Relaxed surfaces of TeBi2Ca7I6 (P-31m)

Miller indices refer to the conventional cell with roughly a = 7.9 Å, c = 11.0 Å. A slab's termination, or an adsorbate's site, needn't be the most stable one. Unless it was free, the lattice is the bulk crystal's, which may come from another functional.

A (2-1-12) slab (8 Bi, 28 Ca, 24 I and 4 Te atoms), relaxed in r2SCAN:
64
Lattice="13.6649 0 0 0 13.8027 0 0 0 24.9516" pbc="T T F"
Bi 13.634 4.566 7.434
I 4.439 4.758 7.397
I 4.439 9.045 7.397
Bi 13.634 9.236 7.434
Te 0.099 0 7.544
I 9.316 0 7.508
I 8.988 4.784 7.649
I 8.988 9.018 7.649
I 4.332 0 7.703
Ca 2.012 6.901 7.685
Ca 11.569 2.252 7.807
Ca 2.109 2.381 7.765
Ca 11.575 6.901 7.786
Ca 2.109 11.422 7.765
Ca 11.569 11.551 7.807
Ca 6.64 6.901 7.85
Ca 13.472 0 10.729
Ca 13.475 4.588 10.666
Ca 13.475 9.215 10.666
Ca 4.537 0 10.811
Ca 9.22 0 10.804
I 2.266 2.214 10.922
I 6.755 2.204 10.929
Bi 11.351 2.307 10.887
I 6.815 6.901 10.876
Te 11.32 6.901 10.907
Bi 11.351 11.496 10.887
I 2.266 11.589 10.922
I 6.755 11.598 10.929
Ca 9.182 4.56 10.953
I 2.15 6.901 10.959
Ca 9.182 9.243 10.953
I 4.544 0 13.992
Te 9.039 0 14.045
Ca 11.177 2.341 13.999
I 4.428 4.687 14.03
I 13.604 4.697 14.023
I 4.428 9.115 14.03
I 13.604 9.106 14.023
Ca 11.177 11.461 13.999
I 13.544 0 14.076
Bi 9.008 4.595 14.064
Ca 2.156 6.901 14.141
Ca 11.138 6.901 14.147
Bi 9.008 9.208 14.064
Ca 6.886 6.901 14.222
Ca 6.884 2.313 14.286
Ca 6.884 11.489 14.286
Ca 0.054 0 17.102
Ca 8.79 4.65 17.144
Ca 8.79 9.153 17.144
Ca 8.784 0 17.166
Ca 4.585 4.52 17.187
I 2.362 6.901 17.249
Ca 4.585 9.282 17.187
Ca 4.682 0 17.267
I 11.371 2.117 17.303
I 11.371 11.686 17.303
Te 6.595 6.901 17.408
I 11.043 6.901 17.443
Bi 6.724 2.335 17.517
Bi 6.724 11.468 17.517
I 2.255 2.144 17.554
I 2.255 11.659 17.554

A (0001) slab (4 Bi, 14 Ca, 12 I and 2 Te atoms), relaxed in r2SCAN:
32
Lattice="7.969 0 0 0 13.8027 0 0 0 26.1206" pbc="T T F"
Ca 0.07 0 8.133
I 2.776 0 9.185
I 6.661 2.299 9.233
I 6.661 11.504 9.233
I 2.667 4.663 9.431
I 2.667 9.14 9.431
I 6.509 6.901 9.469
Ca 1.201 6.901 11.289
Ca 5.322 0 11.436
Ca 1.451 2.502 11.374
Ca 5.217 4.722 11.407
Ca 5.217 9.081 11.407
Ca 1.451 11.301 11.374
Te 0.14 0 12.84
Bi 4.06 2.3 13.041
Bi 4.06 11.503 13.041
Bi 7.894 4.602 13.079
Bi 7.894 9.201 13.079
Te 3.845 6.901 13.281
Ca 6.737 2.179 14.714
Ca 2.534 4.4 14.747
Ca 6.632 6.901 14.685
Ca 2.534 9.403 14.747
Ca 6.737 11.623 14.714
Ca 2.784 0 14.831
I 5.445 0 16.651
I 1.317 2.238 16.689
I 1.317 11.565 16.689
I 5.293 4.602 16.887
I 1.208 6.901 16.936
I 5.293 9.201 16.887
Ca 3.914 6.901 17.987

A (2-1-11) slab (6 Bi, 21 Ca, 18 I and 3 Te atoms), relaxed in r2SCAN with the first 19 atoms held:
48
Lattice="13.6649 0 0 6.6939 11.913 0 0 0 26.2707" pbc="T T F"
I 14.294 8.364 11.094
I 5.173 0.48 11.26
I 2.952 4.275 11.26
Ca 2.185 1.279 11.828
I 12.862 2.077 12.396
I 8.112 10.196 12.396
I 10.435 6.106 12.562
Ca 9.629 2.937 13.006
Ca 7.277 6.956 13.006
Ca 18.618 10.895 13.052
Te 6.694 3.917 13.703
Bi 18.035 7.888 13.703
Bi 15.711 11.859 13.703
Ca 6.111 0.878 14.4
Ca 3.758 4.897 14.4
Ca 15.128 8.852 14.354
I 2.952 1.728 14.844
I 14.19 5.756 15.01
I 11.97 9.551 15.01
I 14.224 10.599 7.542
I 9.999 8.597 8.144
Ca 12.932 8.11 8.407
I 12.56 5.056 8.456
I 1.27 0.787 8.845
Ca 11.897 1.705 9.447
Ca 9.504 5.614 9.423
Ca 7.235 9.566 9.451
Bi 9.017 2.618 9.834
Bi 6.605 6.582 9.842
Te 18.046 10.577 9.889
Ca 15.127 11.558 10.521
Ca 6.18 3.607 10.637
Ca 17.508 7.588 10.706
Ca 11.185 6.581 15.642
I 10.437 3.605 16.155
I 8.179 7.332 16.191
I 19.433 11.282 16.272
Ca 9.717 0.292 16.654
Ca 4.909 8.209 16.721
Ca 7.182 4.25 16.766
Bi 6.929 1.283 17.543
Te 15.721 9.29 17.541
Bi 4.283 5.188 17.634
Ca 4.038 2.066 17.911
Ca 15.165 6.384 17.895
Ca 12.748 10.291 18.003
I 12.145 7.067 18.604
I 9.921 11.186 18.93

A (10-12) slab (6 Bi, 21 Ca, 18 I and 3 Te atoms), relaxed in r2SCAN:
48
Lattice="7.969 0 0 0 17.7126 0 0 0 26.7783" pbc="T T F"
I 6.042 2.065 7.268
Bi 0.087 14.223 7.39
I 2.685 8.475 7.554
Ca 1.381 11.432 7.845
Ca 7.121 16.993 7.981
Te 3.998 12.403 9.042
I 6.736 6.217 9.1
Ca 2.495 15.1 9.102
I 1.636 0.606 9.212
Ca 0.019 3.305 9.225
Ca 5.153 9.508 9.278
Ca 6.695 13.413 10.15
Bi 7.896 10.524 10.43
I 2.55 4.634 10.49
Ca 1.349 7.727 10.512
I 5.198 16.388 10.482
Ca 2.622 11.584 11.773
I 6.697 2.88 11.973
Bi 3.94 8.737 11.99
Ca 5.312 5.916 12.054
I 1.404 14.634 12.065
Ca 6.606 9.826 13.204
I 5.263 12.968 13.22
Te 0 6.957 13.389
Ca 3.984 15.813 13.389
I 2.706 0.945 13.559
Ca 1.363 4.087 13.574
Ca 2.657 7.997 14.725
I 6.565 16.992 14.713
Bi 4.029 5.177 14.788
I 1.272 11.033 14.806
Ca 5.347 2.33 15.005
Bi 0.073 3.39 16.348
Ca 6.62 6.186 16.267
I 5.419 9.28 16.288
I 2.771 15.239 16.296
Ca 1.274 0.501 16.628
Ca 2.816 4.406 17.5
Ca 7.95 10.609 17.553
I 6.333 13.308 17.567
Te 3.971 1.511 17.736
I 1.233 7.697 17.678
Ca 5.474 16.527 17.676
Ca 0.848 14.633 18.797
Ca 6.588 2.482 18.933
I 5.284 5.438 19.224
Bi 7.882 17.403 19.388
I 1.927 11.848 19.51
